Relaxed structures: P63/mmc Li3P(0001) on R-3c Al2O3(0001)

4 cells of Li3P(0001) on 3 of Al2O3(0001), with [2-1-10] along [10-10]; the film is strained by −2.6% and −2.6% in the plane and −0.1% along its normal. The learned potential PET-MAD placed the film on the substrate, for up to three pairs of terminations. DFT then relaxed up to 6 Å on each side of the interface, with the rest of the substrate held and the rest of the film rigid, and the same atoms of each slab alone.

The interface (48 Al, 72 Li, 72 O and 24 P atoms), relaxed in r2SCAN+rVV10:
216
Lattice="0 8.2256 0 -7.1236 -4.1128 0 0 0 51.2" pbc="T T F"
Al -2.374 -1.37 6.553
Al -4.748 2.742 6.553
Al 0.001 2.742 6.553
O -6.32 -2.845 6.746
O -4.053 -1.332 6.745
O -6.249 0.062 6.745
O -1.5 0.062 6.745
O -3.945 1.268 6.746
O -6.427 2.781 6.745
O -1.678 2.781 6.745
O -3.874 4.175 6.745
O -1.571 5.381 6.746
Al -2.374 1.37 7.628
Al -4.749 5.483 7.628
Al 0 5.483 7.628
Al -4.749 0 7.892
Al 0 0 7.892
Al -2.374 4.112 7.892
O -5.489 -1.463 8.892
O -3.112 0.089 8.892
O -5.646 1.371 8.893
O -0.896 1.371 8.893
O -3.115 2.649 8.892
O -5.486 4.202 8.892
O -0.737 4.202 8.892
O -3.271 5.484 8.893
O -0.74 6.762 8.892
Al -4.749 2.741 9.767
Al 0 2.741 9.767
Al -2.374 6.854 9.767
Al -4.749 -2.742 10.224
Al -2.375 1.371 10.224
Al 0 5.484 10.224
O -6.396 -2.631 11.069
O -3.829 -1.371 11.069
O -6.396 -0.111 11.069
O -1.647 -0.111 11.069
O -4.022 1.482 11.069
O -6.203 2.742 11.069
O -1.454 2.742 11.069
O -4.022 4.001 11.069
O -1.647 5.595 11.069
Al -4.749 0 11.908
Al 0 0 11.908
Al -2.374 4.113 11.908
Al -2.374 -1.371 12.39
Al -4.749 2.742 12.39
Al 0 2.742 12.39
O -5.476 -1.259 13.228
O -3.295 0 13.228
O -5.476 1.26 13.228
O -0.727 1.259 13.228
O -3.102 2.853 13.228
O -5.669 4.113 13.228
O -0.92 4.113 13.228
O -3.102 5.372 13.228
O -0.727 6.966 13.228
Al -4.749 -2.742 14.066
Al -2.374 1.371 14.066
Al 0 5.484 14.066
Al -4.749 0 14.549
Al 0 0 14.549
Al -2.374 4.113 14.549
O -6.203 -2.742 15.387
O -4.022 -1.482 15.387
O -6.396 0.111 15.387
O -1.647 0.111 15.387
O -3.829 1.371 15.387
O -6.396 2.63 15.387
O -1.647 2.631 15.387
O -4.022 4.224 15.387
O -1.454 5.484 15.387
Al -2.374 -1.371 16.225
Al -4.749 2.742 16.225
Al 0 2.742 16.225
Al -4.749 -2.742 16.708
Al -2.374 1.371 16.708
Al 0 5.484 16.708
O -5.669 -1.371 17.546
O -3.102 -0.111 17.546
O -5.476 1.482 17.546
O -0.727 1.482 17.546
O -3.295 2.742 17.546
O -5.476 4.001 17.546
O -0.727 4.001 17.546
O -3.102 5.595 17.546
O -0.92 6.855 17.546
Al -4.749 0 18.407
Al 0 0 18.359
Al -2.375 4.113 18.37
Al -2.379 -1.374 18.872
Al -4.745 2.739 18.871
Al 0 2.747 18.872
O -6.389 -2.846 19.677
O -4.029 -1.278 19.732
O -6.216 0.015 19.732
O -1.465 0.002 19.678
O -4.003 1.262 19.732
O -6.394 2.842 19.678
O -1.656 2.84 19.719
O -3.836 4.126 19.719
O -1.632 5.371 19.72
Al -4.779 -2.731 20.62
Al -2.369 1.339 20.619
Al -7.099 1.391 20.622
Al -0.001 0 20.933
Al -2.375 4.112 20.955
Al -4.749 -0.001 21.074
O -0.902 1.3 21.817
O -5.548 4.244 21.817
O -0.674 6.796 21.819
O -5.558 -1.429 21.878
O -3.109 0.013 21.88
O -5.582 1.413 21.879
O -3.088 2.71 21.945
O -0.805 4.196 21.945
O -3.234 5.429 21.945
Al -0.092 2.681 22.533
Al -4.757 2.851 22.53
Al -2.277 6.803 22.531
Li -4.8 -2.606 23.101
Li -6.979 1.343 23.103
Li -2.463 1.26 23.094
Li -2.377 4.109 23.506
Li -0.005 8.221 24.229
P -1.065 2.185 24.814
P -4.707 3.923 24.812
P -1.378 6.207 24.813
P -4.764 -0.013 24.934
Li -3.657 -2.057 25.267
Li -7.087 0.071 25.267
Li -3.532 1.968 25.254
Li -5.988 -2.128 25.875
Li -2.31 -0.01 25.873
Li -5.979 2.114 25.876
Li -2.386 4.101 26.029
Li -4.762 -0.011 27.332
Li -1.123 2.038 27.34
Li -4.805 4.043 27.34
Li -1.229 6.229 27.34
P -5.941 -2.083 28.546
P -2.374 0.006 28.544
P -5.966 2.05 28.544
P -2.386 4.104 28.529
Li -3.579 -2.061 28.563
Li -3.58 2.037 28.559
Li -0.004 4.1 28.562
Li -0.013 8.213 28.617
Li -4.761 -0.011 29.804
Li -1.2 2.046 29.804
Li -4.761 4.102 29.804
Li -1.2 6.158 29.804
Li -5.949 -2.068 31.08
Li -2.387 -0.012 31.08
Li -5.949 2.045 31.08
Li -2.387 4.101 31.08
P -4.761 -0.01 32.323
Li -3.573 2.045 32.321
P -1.199 2.047 32.323
P -4.761 4.103 32.323
Li -0.011 4.102 32.321
Li -3.573 6.158 32.321
P -1.199 6.16 32.323
Li -0.011 8.215 32.321
Li -5.948 -2.067 33.564
Li -2.386 -0.011 33.564
Li -5.948 2.046 33.564
Li -2.386 4.102 33.564
Li -4.761 -0.011 34.843
Li -1.2 2.046 34.843
Li -4.761 4.102 34.843
Li -1.2 6.158 34.843
P -5.947 -2.067 36.084
P -2.385 -0.011 36.084
P -5.947 2.045 36.084
Li -3.573 2.047 36.085
P -2.385 4.102 36.084
Li -0.011 4.103 36.085
Li -3.573 6.16 36.085
Li -0.011 8.216 36.085
Li -4.761 -0.011 37.327
Li -1.2 2.046 37.327
Li -4.761 4.102 37.327
Li -1.2 6.158 37.327
Li -5.949 -2.068 38.603
Li -2.387 -0.012 38.603
Li -5.949 2.045 38.603
Li -2.387 4.101 38.603
P -4.761 -0.01 39.846
Li -3.573 2.045 39.844
P -1.199 2.047 39.846
P -4.761 4.103 39.846
Li -0.011 4.102 39.844
Li -3.573 6.158 39.844
P -1.199 6.16 39.846
Li -0.011 8.215 39.844
Li -5.948 -2.067 41.074
Li -2.387 -0.011 41.074
Li -5.948 2.046 41.074
Li -2.387 4.102 41.074
Li -4.761 -0.011 42.33
Li -1.199 2.046 42.33
Li -4.761 4.102 42.33
Li -1.199 6.158 42.33
Li -3.572 2.046 43.481
Li -0.01 4.103 43.481
Li -3.572 6.159 43.481
Li -0.01 8.215 43.481
P -5.947 -2.069 43.6
P -2.385 -0.013 43.6
P -5.947 2.044 43.6
P -2.385 4.1 43.6
Li -4.761 -0.01 44.744
Li -1.199 2.046 44.744
Li -4.761 4.102 44.744
Li -1.199 6.159 44.744

The strained slab of P63/mmc Li3P(0001) alone (72 Li and 24 P atoms), relaxed in r2SCAN+rVV10:
96
Lattice="0 8.2256 0 -7.1236 -4.1128 0 0 0 34.56" pbc="T T F"
Li -5.951 -2.068 6.691
Li -2.392 -0.014 6.691
Li -5.952 2.043 6.691
Li -2.39 4.101 6.691
P -4.765 -0.014 7.825
P -1.204 2.042 7.825
P -4.765 4.099 7.825
P -1.203 6.155 7.826
Li -3.576 2.046 7.92
Li -0.014 4.102 7.922
Li -3.576 6.159 7.923
Li -0.014 8.215 7.918
Li -5.952 -2.07 9.116
Li -2.387 -0.011 9.117
Li -5.951 2.045 9.117
Li -2.389 4.1 9.117
Li -4.764 -0.013 10.38
Li -1.202 2.044 10.382
Li -4.764 4.1 10.381
Li -1.203 6.156 10.381
P -5.95 -2.067 11.629
P -2.388 -0.011 11.629
P -5.95 2.046 11.629
Li -3.577 2.042 11.63
P -2.388 4.102 11.629
Li -0.015 4.098 11.63
Li -3.577 6.155 11.631
Li -0.015 8.211 11.629
Li -4.763 -0.012 12.871
Li -1.202 2.044 12.871
Li -4.763 4.101 12.871
Li -1.202 6.157 12.871
Li -5.951 -2.07 14.147
Li -2.389 -0.013 14.147
Li -5.951 2.043 14.147
Li -2.389 4.1 14.147
P -4.763 -0.011 15.39
Li -3.575 2.044 15.388
P -1.201 2.045 15.39
P -4.763 4.102 15.39
Li -0.014 4.1 15.388
Li -3.575 6.157 15.388
P -1.201 6.158 15.39
Li -0.014 8.213 15.388
Li -5.95 -2.069 16.631
Li -2.389 -0.012 16.631
Li -5.95 2.044 16.631
Li -2.389 4.1 16.631
Li -4.763 -0.012 17.91
Li -1.202 2.044 17.91
Li -4.763 4.101 17.91
Li -1.202 6.157 17.91
P -5.949 -2.069 19.151
P -2.387 -0.012 19.151
P -5.949 2.044 19.151
Li -3.575 2.045 19.152
P -2.387 4.1 19.151
Li -0.013 4.102 19.152
Li -3.575 6.158 19.152
Li -0.013 8.215 19.152
Li -4.763 -0.012 20.394
Li -1.202 2.044 20.394
Li -4.763 4.101 20.394
Li -1.202 6.157 20.394
Li -5.951 -2.07 21.67
Li -2.389 -0.013 21.67
Li -5.951 2.043 21.67
Li -2.389 4.1 21.67
P -4.763 -0.011 22.913
Li -3.575 2.044 22.911
P -1.201 2.045 22.913
P -4.763 4.102 22.913
Li -0.014 4.1 22.911
Li -3.575 6.157 22.911
P -1.201 6.158 22.913
Li -0.014 8.213 22.911
Li -5.95 -2.069 24.141
Li -2.389 -0.012 24.141
Li -5.95 2.044 24.141
Li -2.389 4.1 24.141
Li -4.763 -0.012 25.397
Li -1.201 2.044 25.397
Li -4.763 4.101 25.397
Li -1.201 6.157 25.397
Li -3.574 2.045 26.548
Li -0.012 4.101 26.548
Li -3.574 6.157 26.548
Li -0.012 8.214 26.548
P -5.949 -2.07 26.667
P -2.387 -0.014 26.667
P -5.949 2.042 26.667
P -2.387 4.099 26.667
Li -4.763 -0.012 27.811
Li -1.201 2.045 27.811
Li -4.763 4.101 27.811
Li -1.201 6.157 27.811
